Relaxed crystal structures

RbAuCl3 (C2/m), relaxed in r2SCAN+rVV10:
{"group": "I2/m", "cell": {"a": 7.667, "b": 6.97, "c": 10.606, "beta": 97.16}, "sites": [["Rb", "4i", 0.5, 0, 0.2612], ["Au", "2a", 0, 0, 0], ["Au", "2c", 0, 0, 0.5], ["Cl", "8j", 0.2185, 0.2364, 0.0282], ["Cl", "4i", 0.9351, 0, 0.2816]]}

RbAgCl3 (I4/mmm), relaxed in r2SCAN+rVV10:
{"group": "I4/mmm", "cell": {"a": 7.133, "c": 10.131}, "sites": [["Rb", "4d", 0, 0.5, 0.25], ["Ag", "2a", 0, 0, 0], ["Ag", "2b", 0, 0, 0.5], ["Cl", "4e", 0, 0, 0.2437], ["Cl", "8h", 0.2532, 0.2532, 0]]}

Rb2AuICl3 (Cmmm), relaxed in r2SCAN+rVV10:
{"group": "Cmmm", "cell": {"a": 7.283, "b": 17.256, "c": 7.255}, "sites": [["Rb", "4i", 0, 0.3696, 0], ["Rb", "4j", 0, 0.141, 0.5], ["Au", "2a", 0, 0, 0], ["Au", "2c", 0.5, 0, 0.5], ["I", "4i", 0, 0.1543, 0], ["Cl", "4j", 0, 0.3235, 0.5], ["Cl", "8o", 0.2706, 0, 0.2709]]}

Rb2PtCl5 (P4/mmm), relaxed in r2SCAN+rVV10:
{"group": "P4/mmm", "cell": {"a": 6.867, "c": 4.997}, "sites": [["Rb", "2e", 0, 0.5, 0.5], ["Pt", "1a", 0, 0, 0], ["Cl", "1b", 0, 0, 0.5], ["Cl", "4j", 0.2406, 0.2406, 0]]}

Rb2PtBr2Cl3 (I4/mmm), relaxed in r2SCAN+rVV10:
{"group": "I4/mmm", "cell": {"a": 9.95, "c": 10.055}, "sites": [["Rb", "8f", 0.25, 0.25, 0.25], ["Pt", "2a", 0, 0, 0], ["Pt", "2b", 0, 0, 0.5], ["Cl", "4e", 0, 0, 0.2502], ["Cl", "8i", 0.2347, 0, 0], ["Br", "8j", 0.2506, 0.5, 0]]}

Rb2AgAuCl6 (C2/m), relaxed in r2SCAN+rVV10:
{"group": "I2/m", "cell": {"a": 7.149, "b": 7.058, "c": 10.843, "beta": 91.85}, "sites": [["Rb", "4i", 0.4963, 0, 0.2528], ["Au", "2a", 0, 0, 0], ["Ag", "2c", 0, 0, 0.5], ["Cl", "8j", 0.2316, 0.2345, 0.0161], ["Cl", "4i", 0.9711, 0, 0.2776]]}
